Relaxed point defects in Ba3Zn2B3O9F (Pnma)

Each is one defect in a periodic cell, named by the atoms that it adds and removes. Nearby atoms may have rearranged, and its site needn't be the most stable one. Unless it was free, the lattice is the bulk crystal's, which may come from another functional.

One F vacancy (B24Ba24F7O72Zn16, charge +1), loosely relaxed in r2SCAN:
143
Lattice="-8.1255 0 7.138 -8.1255 0 -7.138 0 -17.3863 0" pbc="T T T"
Zn -8.65 -15.985 -6.489
Zn -8.647 -10.095 -6.488
O -10.175 -4.346 -5.299
O -8.804 -16.546 -4.675
O -8.803 -9.534 -4.675
Ba -8.4 -6.562 -4.67
Ba -8.4 -2.135 -4.667
Ba -10.794 -13.045 -4.559
O -10.692 -8.121 -4.388
O -10.69 -0.578 -4.39
B -10.115 -16.725 -4.275
B -10.114 -9.359 -4.274
O -5.779 -14.216 -3.996
O -5.793 -11.867 -4
B -10.627 -4.347 -4.007
O -10.806 -15.656 -3.73
O -10.805 -10.428 -3.728
O -5.424 -6.982 -3.4
O -5.422 -1.716 -3.401
B -5.888 -13.041 -3.253
O -10.856 -5.516 -3.297
O -10.853 -3.179 -3.293
F -8.08 -4.349 -3.107
Zn -11.618 -7.26 -2.909
Zn -3.533 -7.289 -2.909
Zn -11.617 -1.437 -2.91
Zn -3.531 -1.407 -2.91
B -6.113 -8.035 -2.837
B -6.11 -0.662 -2.839
O -5.546 -16.798 -2.715
O -5.548 -9.286 -2.714
Ba -5.547 -4.35 -2.574
Ba -7.875 -15.406 -2.38
Ba -7.873 -10.678 -2.379
O -7.416 -7.853 -2.409
O -7.414 -0.843 -2.412
O -9.859 -13.045 -1.941
O -6.237 -13.043 -1.935
Ba -11.844 -15.32 -1.117
Ba -3.717 -15.32 -1.089
Ba -11.848 -10.76 -1.119
Ba -3.72 -10.756 -1.087
O -11.468 -7.802 -1.088
O -3.344 -7.839 -1.093
O -11.466 -0.892 -1.09
O -3.343 -0.858 -1.093
Ba -1.498 -4.352 -0.957
Ba -9.629 -4.348 -0.969
O -9.612 -16.842 -0.776
O -1.475 -16.803 -0.832
O -1.477 -9.28 -0.828
O -9.615 -9.24 -0.771
B -10.17 -7.987 -0.657
B -2.034 -8.025 -0.696
B -10.167 -0.708 -0.661
B -2.032 -0.672 -0.698
B -9.533 -13.042 -0.605
Zn -7.571 -7.249 -0.607
Zn -7.568 -1.451 -0.611
F -12.162 -4.349 -0.435
F -4.026 -4.349 -0.427
B -1.469 -13.041 -0.338
O -14.946 -5.516 -0.258
O -6.784 -5.518 -0.259
O -14.941 -3.176 -0.261
O -6.782 -3.182 -0.263
O -1.324 -6.975 -0.153
O -1.323 -1.721 -0.153
O -9.466 -6.941 -0.102
O -9.463 -1.754 -0.106
O -14.905 -15.663 0.088
O -9.362 -14.21 0.12
O -9.358 -11.871 0.113
O -14.902 -10.417 0.086
O -6.774 -15.671 0.175
O -6.776 -10.412 0.176
F -4.093 -13.038 0.343
O -1.306 -14.205 0.415
F -12.143 -13.038 0.395
O -1.282 -11.885 0.423
B -14.714 -4.346 0.449
B -6.572 -4.349 0.459
B -14.198 -16.703 0.666
B -6.082 -16.732 0.727
Zn -8.665 -15.974 0.672
Zn -8.666 -10.109 0.674
B -14.196 -9.377 0.666
B -6.084 -9.351 0.73
Ba -14.699 -13.041 0.782
O -14.748 -8.13 0.808
O -14.748 -0.565 0.807
Ba -6.611 -13.04 0.914
O -6.681 -8.125 0.894
O -6.676 -0.573 0.888
O -4.763 -16.559 1.102
O -12.904 -16.481 1.094
O -12.903 -9.598 1.098
O -4.766 -9.522 1.103
Ba -12.488 -6.567 1.125
Ba -4.354 -6.565 1.121
Ba -12.487 -2.129 1.126
Ba -4.354 -2.133 1.123
O -14.264 -4.346 1.742
O -10.199 -4.344 1.845
O -6.137 -4.347 1.754
O -8.944 -16.338 2.501
Ba -10.544 -13.043 2.497
O -8.948 -9.752 2.504
Ba -8.465 -6.578 2.511
Ba -8.462 -2.117 2.509
O -10.715 -8.193 2.796
O -10.715 -0.506 2.793
B -10.243 -16.611 2.892
Zn -4.571 -15.997 2.908
Zn -12.883 -15.877 2.904
Zn -12.891 -10.212 2.905
Zn -4.57 -10.086 2.908
B -10.246 -9.476 2.894
F -8.071 -13.043 3.076
B -10.673 -4.347 3.127
O -5.283 -14.206 3.252
O -5.28 -11.876 3.258
O -11.004 -15.564 3.401
O -11.01 -10.521 3.402
O -5.384 -6.962 3.735
O -5.381 -1.733 3.734
O -10.915 -5.523 3.826
O -10.91 -3.173 3.834
B -5.534 -13.043 3.963
F -8.107 -4.349 4.03
B -6.084 -8.023 4.267
B -6.083 -0.672 4.266
O -5.513 -16.81 4.388
O -5.512 -9.27 4.388
Ba -5.557 -4.347 4.556
Ba -7.786 -15.272 4.659
Ba -7.783 -10.812 4.659
O -7.397 -7.859 4.667
O -7.395 -0.838 4.666
O -5.985 -13.044 5.254
O -9.91 -13.035 5.476
Zn -7.563 -7.272 6.476
Zn -7.563 -1.422 6.475

One F vacancy (B24Ba24F7O72Zn16, charge -1), relaxed in r2SCAN:
143
Lattice="-8.1255 0 7.138 -8.1255 0 -7.138 0 -17.3863 0" pbc="T T T"
Zn -8.646 -15.892 -6.402
Zn -8.643 -10.19 -6.401
O -8.848 -16.65 -4.657
O -8.849 -9.433 -4.656
Ba -8.45 -6.574 -4.675
Ba -8.45 -2.125 -4.676
Ba -10.612 -13.045 -4.581
O -10.77 -8.091 -4.402
O -10.768 -0.608 -4.401
B -10.166 -16.765 -4.269
B -10.167 -9.319 -4.27
B -10.678 -4.348 -3.996
O -5.292 -14.209 -3.794
O -5.288 -11.869 -3.781
O -10.844 -15.68 -3.745
O -10.844 -10.404 -3.746
O -5.368 -6.945 -3.419
O -5.369 -1.749 -3.42
O -10.902 -5.516 -3.282
O -10.899 -3.183 -3.279
B -5.605 -13.042 -3.105
F -8.111 -4.35 -3.122
B -6.096 -7.988 -2.876
Zn -11.679 -7.268 -2.91
Zn -3.485 -7.28 -2.909
Zn -11.678 -1.431 -2.909
Zn -3.486 -1.414 -2.908
B -6.095 -0.706 -2.876
O -5.553 -16.838 -2.748
O -5.552 -9.242 -2.748
Ba -5.583 -4.348 -2.587
Ba -7.821 -15.282 -2.484
Ba -7.818 -10.8 -2.48
O -7.4 -7.763 -2.478
O -7.399 -0.932 -2.479
O -10.142 -13.044 -1.762
O -6.11 -13.046 -1.831
Ba -11.893 -15.26 -1.128
Ba -3.755 -15.281 -1.108
Ba -11.889 -10.822 -1.13
Ba -3.752 -10.8 -1.109
O -11.498 -7.797 -1.094
O -3.327 -7.845 -1.099
O -11.498 -0.899 -1.094
O -3.327 -0.852 -1.099
Ba -9.624 -4.346 -0.977
Ba -1.491 -4.349 -0.97
O -9.642 -16.83 -0.83
O -1.455 -16.814 -0.752
O -9.641 -9.252 -0.83
O -1.456 -9.271 -0.749
B -10.192 -8.003 -0.693
B -2.025 -8.03 -0.665
Zn -7.591 -7.287 -0.651
Zn -7.589 -1.409 -0.652
B -10.192 -0.693 -0.694
B -2.024 -0.669 -0.665
B -9.659 -13.042 -0.479
B -1.553 -13.043 -0.518
F -4.045 -4.351 -0.458
F -12.163 -4.349 -0.433
O -14.954 -5.516 -0.261
O -6.843 -5.519 -0.25
O -14.951 -3.177 -0.264
O -6.84 -3.179 -0.255
O -9.476 -6.956 -0.144
O -1.337 -6.952 -0.133
O -9.475 -1.74 -0.144
O -1.337 -1.746 -0.133
O -14.895 -15.659 0.126
O -14.892 -10.421 0.124
O -6.777 -15.657 0.166
O -9.418 -14.212 0.226
O -1.361 -14.225 0.176
O -9.412 -11.869 0.219
O -1.334 -11.868 0.179
O -6.776 -10.427 0.164
F -12.156 -13.037 0.428
F -4.081 -13.034 0.416
B -14.722 -4.346 0.448
B -6.604 -4.348 0.454
Zn -8.675 -15.97 0.621
Zn -8.673 -10.112 0.62
B -14.187 -16.704 0.69
B -6.079 -16.719 0.699
B -14.186 -9.377 0.69
B -6.079 -9.364 0.698
O -14.738 -8.125 0.834
O -6.646 -8.117 0.823
O -14.738 -0.57 0.834
O -6.644 -0.581 0.824
Ba -14.679 -13.041 0.975
Ba -6.624 -13.043 0.967
O -12.881 -16.503 1.098
O -4.767 -16.548 1.095
O -12.879 -9.577 1.098
O -4.767 -9.534 1.095
Ba -12.486 -6.571 1.122
Ba -4.371 -6.577 1.102
Ba -12.486 -2.124 1.121
Ba -4.369 -2.117 1.1
O -14.267 -4.347 1.739
O -6.142 -4.346 1.741
O -10.2 -4.347 1.847
O -2.115 -4.348 1.845
O -8.83 -16.525 2.441
O -8.829 -9.558 2.44
Ba -8.409 -6.576 2.464
Ba -8.407 -2.119 2.464
Ba -10.695 -13.04 2.603
O -10.684 -8.107 2.734
O -10.685 -0.59 2.734
B -10.13 -16.724 2.86
Zn -12.733 -15.977 2.923
Zn -4.617 -15.957 2.9
Zn -12.732 -10.103 2.924
Zn -4.617 -10.128 2.9
B -10.129 -9.359 2.861
F -8.154 -13.042 3.109
B -10.64 -4.347 3.143
O -5.39 -14.216 3.287
O -5.392 -11.866 3.29
O -10.834 -15.681 3.427
O -10.832 -10.402 3.428
O -5.44 -6.952 3.715
O -5.439 -1.747 3.717
O -10.86 -5.516 3.855
O -10.861 -3.179 3.856
B -5.606 -13.042 3.993
F -8.093 -4.349 4.015
B -6.127 -8.02 4.264
B -6.127 -0.678 4.264
O -5.552 -16.823 4.377
O -5.55 -9.26 4.377
Ba -5.563 -4.35 4.557
Ba -7.846 -15.267 4.686
Ba -7.843 -10.818 4.683
O -7.432 -7.839 4.685
O -7.432 -0.858 4.684
O -10.115 -13.039 5.324
O -6.047 -13.044 5.288
Zn -7.574 -7.294 6.508
Zn -7.574 -1.4 6.509

One O vacancy (B24Ba24F8O71Zn16, charge +2), loosely relaxed in r2SCAN:
143
Lattice="-8.1255 0 7.138 -8.1255 0 -7.138 0 -17.3863 0" pbc="T T T"
Zn -8.716 -15.987 -6.504
Zn -8.723 -10.096 -6.504
O -6.139 -4.341 -5.394
O -8.855 -16.612 -4.714
O -8.856 -9.466 -4.716
Ba -8.449 -6.532 -4.697
Ba -8.448 -2.162 -4.695
Ba -10.843 -13.039 -4.558
O -10.779 -8.112 -4.41
O -10.776 -0.582 -4.409
B -10.173 -16.748 -4.305
B -10.174 -9.331 -4.305
B -10.661 -4.347 -4
O -10.819 -15.655 -3.75
F -7.246 -13.02 -3.663
O -10.818 -10.424 -3.749
O -5.27 -14.261 -3.393
B -5.747 -13.04 -3.44
O -5.232 -11.836 -3.377
O -5.402 -6.928 -3.426
O -5.398 -1.771 -3.425
O -10.873 -5.516 -3.285
O -10.869 -3.177 -3.285
F -8.103 -4.349 -3.124
B -6.114 -7.967 -2.883
Zn -11.666 -7.241 -2.905
Zn -3.509 -7.236 -2.929
Zn -11.664 -1.454 -2.906
Zn -3.506 -1.458 -2.926
B -6.11 -0.731 -2.882
O -5.567 -16.857 -2.757
O -5.576 -9.229 -2.759
Ba -5.582 -4.351 -2.574
Ba -7.926 -15.553 -2.465
Ba -7.934 -10.524 -2.458
O -7.425 -7.782 -2.471
O -7.42 -0.914 -2.471
O -14.147 -13.042 -1.837
O -9.966 -13.041 -1.806
Ba -11.857 -15.291 -1.115
Ba -3.706 -15.335 -1.119
Ba -11.856 -10.793 -1.114
Ba -3.702 -10.748 -1.117
O -11.494 -7.843 -1.097
O -3.344 -7.822 -1.123
O -11.49 -0.85 -1.099
O -3.343 -0.87 -1.122
Ba -9.624 -4.349 -0.988
Ba -1.487 -4.35 -0.976
O -1.481 -16.814 -0.865
O -1.482 -9.265 -0.867
O -9.607 -16.828 -0.822
O -9.611 -9.25 -0.818
B -10.187 -8.001 -0.689
B -2.037 -8.009 -0.718
B -10.183 -0.691 -0.691
B -2.036 -0.684 -0.716
Zn -7.591 -7.24 -0.643
Zn -7.587 -1.453 -0.641
B -9.597 -13.041 -0.48
F -12.176 -4.344 -0.463
F -4.04 -4.349 -0.448
B -1.552 -13.043 -0.342
O -14.967 -3.177 -0.251
O -14.966 -5.52 -0.241
O -6.826 -5.516 -0.235
O -6.817 -3.176 -0.24
O -9.484 -6.952 -0.145
O -1.324 -6.98 -0.148
O -9.48 -1.74 -0.146
O -1.325 -1.715 -0.148
O -14.987 -15.641 0.08
O -6.783 -15.595 0.08
O -6.786 -10.486 0.083
O -14.996 -10.443 0.079
O -9.41 -14.209 0.248
O -9.415 -11.871 0.247
F -4.246 -13.042 0.273
O -1.366 -14.199 0.42
O -1.382 -11.879 0.412
F -12.259 -13.048 0.509
B -14.732 -4.345 0.458
B -6.596 -4.345 0.472
Zn -8.656 -15.975 0.646
Zn -8.661 -10.106 0.65
B -6.081 -16.656 0.65
B -14.228 -16.639 0.674
Ba -14.799 -13.037 0.663
B -14.231 -9.45 0.676
B -6.082 -9.425 0.65
O -14.688 -8.168 0.802
O -6.647 -8.183 0.77
O -14.694 -0.531 0.804
O -6.647 -0.511 0.774
O -4.788 -16.449 1.084
O -12.961 -16.3 1.113
Ba -6.691 -13.04 1.102
O -12.969 -9.802 1.117
O -4.79 -9.633 1.084
Ba -4.381 -6.566 1.097
Ba -12.497 -6.527 1.097
Ba -12.496 -2.164 1.097
Ba -4.38 -2.129 1.098
O -10.235 -4.344 1.819
O -6.142 -4.346 1.759
O -2.098 -4.349 1.841
O -8.842 -16.562 2.439
O -8.843 -9.511 2.44
Ba -8.426 -6.564 2.473
Ba -8.422 -2.132 2.476
Ba -10.664 -13.036 2.615
O -10.769 -8.138 2.709
O -10.763 -0.556 2.713
B -10.154 -16.72 2.842
B -10.156 -9.357 2.842
Zn -4.6 -16.006 2.919
Zn -4.6 -10.075 2.919
Zn -12.701 -16.055 2.954
Zn -12.701 -10.029 2.959
B -10.641 -4.345 3.124
F -8.148 -13.036 3.179
O -5.331 -14.208 3.301
O -5.319 -11.877 3.305
O -10.827 -15.645 3.397
O -10.825 -10.432 3.401
O -5.424 -6.959 3.71
O -5.423 -1.735 3.713
O -10.847 -5.514 3.84
O -10.833 -3.176 3.846
B -5.568 -13.042 4.013
F -8.11 -4.351 4.003
B -6.114 -8.015 4.267
B -6.112 -0.679 4.269
O -5.539 -16.816 4.392
O -5.541 -9.264 4.39
Ba -5.594 -4.349 4.542
Ba -7.828 -15.346 4.631
Ba -7.828 -10.729 4.632
O -7.418 -7.842 4.686
O -7.417 -0.85 4.686
O -10.006 -13.049 5.48
Zn -7.553 -7.288 6.51
Zn -7.554 -1.408 6.508

One O vacancy (B24Ba24F8O71Zn16, charge +1, atomic moments summing to 0.4 μB), relaxed in r2SCAN:
143
Lattice="-8.1255 0 7.138 -8.1255 0 -7.138 0 -17.3863 0" pbc="T T T"
Zn -8.66 -15.98 -6.488
Zn -8.665 -10.099 -6.492
O -6.152 -4.337 -5.402
O -8.845 -16.574 -4.694
O -8.845 -9.504 -4.698
Ba -8.438 -6.55 -4.688
Ba -8.436 -2.14 -4.683
Ba -10.712 -13.038 -4.563
O -10.745 -8.114 -4.415
O -10.744 -0.579 -4.412
B -10.158 -16.734 -4.289
B -10.158 -9.344 -4.29
F -8.142 -13.033 -3.964
B -10.662 -4.346 -4.012
O -5.399 -14.244 -3.773
O -10.825 -15.659 -3.729
O -5.391 -11.836 -3.687
O -10.823 -10.418 -3.728
O -5.402 -6.966 -3.415
O -5.398 -1.719 -3.412
O -10.884 -5.516 -3.3
O -10.883 -3.178 -3.296
B -5.522 -13.059 -3.204
F -8.102 -4.348 -3.123
B -6.12 -8.011 -2.875
Zn -11.651 -7.26 -2.918
Zn -3.508 -7.263 -2.922
Zn -11.652 -1.433 -2.917
Zn -3.504 -1.429 -2.92
B -6.116 -0.674 -2.871
O -5.576 -9.27 -2.75
O -5.574 -16.801 -2.747
Ba -5.567 -4.345 -2.594
Ba -7.931 -15.37 -2.491
Ba -7.928 -10.705 -2.492
O -7.429 -7.819 -2.473
O -7.425 -0.868 -2.47
O -14.121 -13.041 -1.798
O -10.138 -13.045 -1.724
Ba -11.902 -15.255 -1.092
Ba -3.695 -15.321 -1.094
Ba -11.9 -10.829 -1.094
Ba -3.696 -10.765 -1.097
O -11.487 -7.832 -1.11
O -3.342 -7.837 -1.112
O -11.481 -0.867 -1.108
O -3.341 -0.856 -1.11
Ba -9.629 -4.346 -0.981
Ba -1.509 -4.347 -0.985
O -9.619 -16.811 -0.822
O -1.463 -16.821 -0.827
O -9.618 -9.267 -0.823
O -1.463 -9.257 -0.833
B -10.184 -8.017 -0.697
B -2.033 -8.009 -0.706
Zn -7.593 -7.269 -0.655
Zn -7.582 -1.429 -0.654
B -10.178 -0.678 -0.696
B -2.031 -0.684 -0.702
F -4.047 -4.353 -0.451
B -9.648 -13.041 -0.446
B -1.522 -13.041 -0.435
F -12.166 -4.351 -0.444
O -14.939 -5.519 -0.264
O -6.838 -5.52 -0.253
O -14.936 -3.18 -0.281
O -6.821 -3.176 -0.263
O -1.334 -6.955 -0.159
O -1.333 -1.738 -0.157
O -9.48 -6.967 -0.143
O -9.47 -1.725 -0.144
O -6.774 -15.61 0.099
O -6.776 -10.477 0.097
O -14.901 -15.648 0.156
O -14.908 -10.438 0.154
O -9.397 -14.205 0.266
O -1.291 -14.206 0.29
O -9.405 -11.871 0.261
O -1.307 -11.868 0.283
F -4.165 -13.043 0.357
B -14.717 -4.345 0.44
F -12.242 -13.038 0.544
B -6.602 -4.347 0.45
Zn -8.655 -15.979 0.641
Zn -8.656 -10.102 0.641
B -14.2 -16.711 0.699
B -6.08 -16.669 0.667
B -14.203 -9.378 0.699
B -6.082 -9.415 0.664
O -6.656 -8.174 0.787
O -14.756 -8.131 0.815
O -14.76 -0.57 0.818
O -6.652 -0.525 0.794
Ba -14.805 -13.042 0.948
O -12.894 -16.513 1.107
O -4.782 -16.477 1.098
Ba -6.643 -13.043 1.092
O -12.9 -9.586 1.113
O -4.785 -9.606 1.096
Ba -12.489 -6.561 1.1
Ba -4.386 -6.575 1.093
Ba -12.485 -2.134 1.101
Ba -4.38 -2.123 1.095
O -6.151 -4.344 1.741
O -10.197 -4.341 1.826
O -2.09 -4.344 1.833
O -8.832 -16.477 2.467
O -8.834 -9.599 2.465
Ba -8.425 -6.565 2.461
Ba -8.42 -2.128 2.464
Ba -10.602 -13.042 2.593
O -10.696 -8.142 2.753
O -10.69 -0.554 2.754
B -10.134 -16.691 2.873
Zn -12.711 -16.044 2.927
Zn -4.596 -15.982 2.924
Zn -4.595 -10.098 2.923
Zn -12.714 -10.05 2.934
B -10.137 -9.389 2.872
B -10.656 -4.345 3.113
F -8.108 -13.034 3.187
O -5.345 -14.211 3.325
O -5.328 -11.874 3.329
O -10.853 -15.64 3.421
O -10.853 -10.443 3.42
O -5.416 -6.961 3.703
O -5.416 -1.732 3.706
O -10.89 -5.516 3.819
O -10.889 -3.179 3.827
B -5.559 -13.042 4.046
F -8.108 -4.35 4.013
B -6.108 -8.017 4.26
B -6.108 -0.676 4.263
O -5.535 -16.818 4.395
O -5.537 -9.262 4.39
Ba -5.566 -4.347 4.546
Ba -7.794 -15.295 4.688
Ba -7.795 -10.781 4.686
O -7.415 -7.84 4.672
O -7.415 -0.85 4.673
O -10.081 -13.047 5.41
Zn -7.567 -7.268 6.482
Zn -7.567 -1.429 6.481

One Ba vacancy (B24Ba23F8O72Zn16, charge -2), loosely relaxed in r2SCAN:
143
Lattice="-8.1255 0 7.138 -8.1255 0 -7.138 0 -17.3863 0" pbc="T T T"
Zn -8.6 -15.787 -6.469
Zn -8.599 -10.294 -6.473
O -8.833 -16.561 -4.725
O -8.838 -9.535 -4.721
Ba -8.442 -6.585 -4.705
Ba -8.43 -2.112 -4.706
Ba -10.711 -13.042 -4.603
O -10.704 -8.111 -4.408
O -10.699 -0.597 -4.409
B -10.135 -16.726 -4.305
B -10.14 -9.368 -4.303
F -8.252 -13.048 -3.993
B -10.678 -4.347 -4.023
O -10.834 -15.672 -3.758
O -10.843 -10.421 -3.758
O -5.371 -6.926 -3.408
O -5.373 -1.757 -3.405
O -4.974 -14.21 -3.298
O -5.016 -11.853 -3.286
O -10.907 -5.521 -3.32
O -10.92 -3.185 -3.305
F -8.124 -4.35 -3.144
B -6.119 -7.974 -2.894
Zn -11.653 -7.298 -2.932
Zn -3.49 -7.283 -2.917
Zn -11.652 -1.399 -2.929
Zn -3.49 -1.412 -2.915
B -6.123 -0.711 -2.89
O -5.612 -16.839 -2.777
B -5.524 -13.044 -2.817
O -5.605 -9.231 -2.784
Ba -5.588 -4.346 -2.601
Ba -7.907 -15.206 -2.507
Ba -7.881 -10.889 -2.515
O -7.425 -7.735 -2.5
O -7.429 -0.955 -2.497
O -13.858 -13.057 -2.023
O -6.432 -13.06 -1.79
O -10.213 -13.047 -1.686
Ba -3.725 -15.335 -1.064
Ba -3.718 -10.743 -1.069
O -3.305 -7.854 -1.11
O -11.523 -7.789 -1.102
O -11.526 -0.902 -1.101
O -3.307 -0.838 -1.111
Ba -12.069 -15.111 -1.011
Ba -12.061 -10.975 -1.018
Ba -9.628 -4.347 -0.989
Ba -1.478 -4.346 -0.992
O -9.674 -16.813 -0.831
O -1.415 -16.812 -0.783
O -9.673 -9.268 -0.834
O -1.411 -9.265 -0.785
B -10.218 -8.021 -0.705
B -1.994 -8.035 -0.688
Zn -7.616 -7.28 -0.669
Zn -7.619 -1.417 -0.669
B -10.221 -0.673 -0.704
B -1.995 -0.656 -0.688
F -4.036 -4.347 -0.467
B -9.699 -13.043 -0.418
B -1.524 -13.04 -0.399
F -12.161 -4.349 -0.447
O -14.935 -5.521 -0.277
O -6.842 -5.519 -0.269
O -14.95 -3.186 -0.289
O -6.862 -3.188 -0.281
O -9.498 -6.963 -0.16
O -1.322 -6.948 -0.153
O -9.503 -1.732 -0.161
O -1.323 -1.743 -0.155
O -14.879 -15.74 0.048
O -14.879 -10.347 0.041
O -6.795 -15.716 0.139
O -6.794 -10.373 0.13
O -9.428 -14.209 0.284
O -1.532 -14.225 0.322
F -4.158 -13.034 0.255
O -9.428 -11.872 0.275
O -1.531 -11.855 0.323
B -14.71 -4.348 0.429
B -6.608 -4.348 0.434
Zn -8.7 -15.97 0.627
F -12.163 -13.036 0.572
Zn -8.698 -10.112 0.622
B -6.097 -16.765 0.689
B -14.204 -16.732 0.711
B -14.205 -9.356 0.706
B -6.099 -9.325 0.684
O -6.667 -8.076 0.811
O -6.662 -0.63 0.811
Ba -6.692 -13.043 0.881
O -14.734 -8.088 0.863
O -14.728 -0.617 0.861
O -4.787 -16.615 1.097
O -4.789 -9.473 1.094
Ba -12.478 -6.578 1.127
Ba -4.368 -6.59 1.084
Ba -12.469 -2.118 1.13
Ba -4.358 -2.105 1.087
O -12.92 -16.507 1.184
O -12.92 -9.578 1.176
O -14.261 -4.34 1.723
O -6.135 -4.338 1.719
O -10.211 -4.345 1.844
O -2.102 -4.338 1.823
O -8.804 -16.561 2.443
O -8.808 -9.528 2.441
Ba -8.405 -6.579 2.452
Ba -8.401 -2.119 2.453
Ba -10.734 -13.043 2.69
O -10.667 -8.082 2.729
O -10.662 -0.622 2.73
B -10.105 -16.754 2.867
Zn -4.594 -15.967 2.892
Zn -4.601 -10.115 2.889
B -10.109 -9.336 2.864
Zn -12.742 -15.897 2.968
O -5.372 -14.203 3.03
Zn -12.745 -10.186 2.961
F -8.137 -13.052 3.095
O -5.415 -11.86 3.053
B -10.643 -4.35 3.143
O -10.804 -15.724 3.442
O -10.809 -10.367 3.438
O -5.409 -6.966 3.685
O -5.409 -1.722 3.687
B -5.508 -13.041 3.78
O -10.85 -5.519 3.859
O -10.87 -3.186 3.862
F -8.082 -4.348 4.003
B -6.113 -8.023 4.245
B -6.115 -0.666 4.245
O -5.564 -16.801 4.351
O -5.558 -9.271 4.353
Ba -5.553 -4.347 4.541
Ba -7.809 -15.201 4.68
Ba -7.799 -10.891 4.67
O -7.406 -7.804 4.674
O -7.408 -0.887 4.674
O -9.771 -13.04 5.378
Zn -7.556 -7.311 6.504
Zn -7.555 -1.387 6.503

One B vacancy (B23Ba24F8O72Zn16, charge -3), relaxed in r2SCAN:
143
Lattice="-8.1255 0 7.138 -8.1255 0 -7.138 0 -17.3863 0" pbc="T T T"
Zn -8.637 -15.924 -6.463
Zn -8.636 -10.156 -6.462
O -8.839 -16.488 -4.655
O -8.838 -9.592 -4.654
Ba -8.422 -6.614 -4.673
Ba -8.421 -2.084 -4.675
Ba -10.74 -13.039 -4.47
O -10.675 -8.124 -4.387
O -10.674 -0.573 -4.389
B -10.134 -16.689 -4.25
B -10.133 -9.393 -4.248
O -5.339 -14.428 -4.07
O -5.335 -11.654 -4.068
B -10.658 -4.346 -4.062
F -8.27 -13.04 -4.041
O -10.892 -15.669 -3.717
O -10.889 -10.415 -3.717
O -5.359 -6.858 -3.481
O -5.358 -1.834 -3.483
O -10.912 -5.514 -3.362
O -10.905 -3.18 -3.354
F -8.106 -4.351 -3.137
Zn -11.654 -7.288 -2.955
Zn -11.651 -1.406 -2.955
B -6.033 -7.914 -2.874
Zn -3.489 -7.293 -2.935
Zn -3.488 -1.401 -2.936
B -6.033 -0.779 -2.876
O -5.393 -16.977 -2.701
O -5.391 -9.101 -2.7
Ba -5.566 -4.35 -2.585
Ba -7.426 -15.019 -2.545
Ba -7.421 -11.06 -2.544
O -7.34 -7.719 -2.479
O -7.34 -0.977 -2.481
O -10.221 -13.042 -1.669
O -2.098 -13.042 -1.666
O -6.422 -13.044 -1.361
Ba -11.876 -15.274 -1.101
Ba -3.876 -15.167 -1.142
Ba -3.872 -10.907 -1.141
Ba -11.876 -10.805 -1.099
O -3.328 -7.783 -1.104
O -11.462 -7.715 -1.127
O -11.46 -0.976 -1.127
O -3.328 -0.91 -1.105
Ba -9.617 -4.35 -1.007
Ba -1.475 -4.349 -0.998
O -9.643 -16.858 -0.82
O -1.488 -16.819 -0.777
O -1.488 -9.259 -0.774
O -9.647 -9.221 -0.818
B -10.169 -7.969 -0.706
B -2.037 -8.012 -0.676
Zn -7.563 -7.3 -0.651
Zn -7.562 -1.395 -0.653
B -10.167 -0.723 -0.708
B -2.036 -0.679 -0.678
F -12.14 -4.348 -0.485
F -4.021 -4.348 -0.462
B -9.77 -13.041 -0.374
B -1.583 -13.04 -0.392
O -14.916 -3.184 -0.35
O -14.916 -5.513 -0.348
O -6.816 -5.512 -0.268
O -6.814 -3.182 -0.272
O -9.439 -6.922 -0.158
O -9.438 -1.771 -0.16
O -1.335 -6.945 -0.129
O -1.334 -1.747 -0.131
O -14.858 -15.727 0.151
O -6.801 -15.713 0.207
O -14.857 -10.353 0.151
O -6.801 -10.367 0.206
O -1.345 -14.216 0.295
F -12.238 -13.04 0.321
O -9.582 -11.866 0.349
O -1.344 -11.862 0.29
O -9.586 -14.215 0.351
B -14.713 -4.348 0.378
B -6.57 -4.346 0.435
Zn -8.712 -15.912 0.596
F -4.112 -13.038 0.55
Zn -8.712 -10.168 0.596
B -14.182 -16.804 0.679
B -6.082 -16.752 0.731
B -14.181 -9.277 0.68
B -6.082 -9.329 0.732
O -6.599 -8.057 0.838
O -6.598 -0.638 0.837
O -14.817 -8.06 0.863
O -14.816 -0.635 0.86
O -12.842 -16.748 1.005
O -12.841 -9.332 1.007
O -4.771 -16.549 1.127
Ba -6.74 -13.038 1.054
O -4.771 -9.531 1.128
Ba -12.482 -6.551 1.091
Ba -4.328 -6.583 1.097
Ba -12.481 -2.144 1.088
Ba -4.327 -2.112 1.094
Ba -14.654 -13.037 1.196
O -14.302 -4.346 1.681
O -6.094 -4.345 1.72
O -10.232 -4.346 1.834
O -2.056 -4.343 1.796
O -8.787 -16.596 2.406
O -8.786 -9.485 2.406
Ba -8.406 -6.576 2.432
Ba -8.406 -2.121 2.432
Ba -11.098 -13.037 2.711
O -10.665 -8.069 2.702
O -10.665 -0.626 2.701
Zn -12.677 -16.074 2.83
Zn -12.674 -10.006 2.833
B -10.079 -16.765 2.859
Zn -4.645 -15.947 2.929
Zn -4.642 -10.134 2.93
B -10.078 -9.316 2.861
B -10.626 -4.347 3.148
F -8.374 -13.039 3.203
O -5.372 -14.214 3.411
O -5.371 -11.866 3.415
O -10.755 -15.749 3.481
O -10.753 -10.331 3.485
O -5.419 -6.958 3.691
O -5.416 -1.736 3.692
O -10.822 -5.515 3.868
O -10.82 -3.179 3.869
F -8.073 -4.349 3.977
B -5.666 -13.041 4.092
B -6.136 -8.005 4.251
B -6.135 -0.69 4.251
O -5.592 -16.83 4.385
O -5.591 -9.25 4.385
Ba -5.537 -4.35 4.511
Ba -7.925 -15.218 4.683
Ba -7.925 -10.861 4.685
O -7.438 -7.782 4.659
O -7.437 -0.915 4.657
O -6.251 -13.042 5.321
Zn -7.587 -7.277 6.483
Zn -7.585 -1.419 6.481
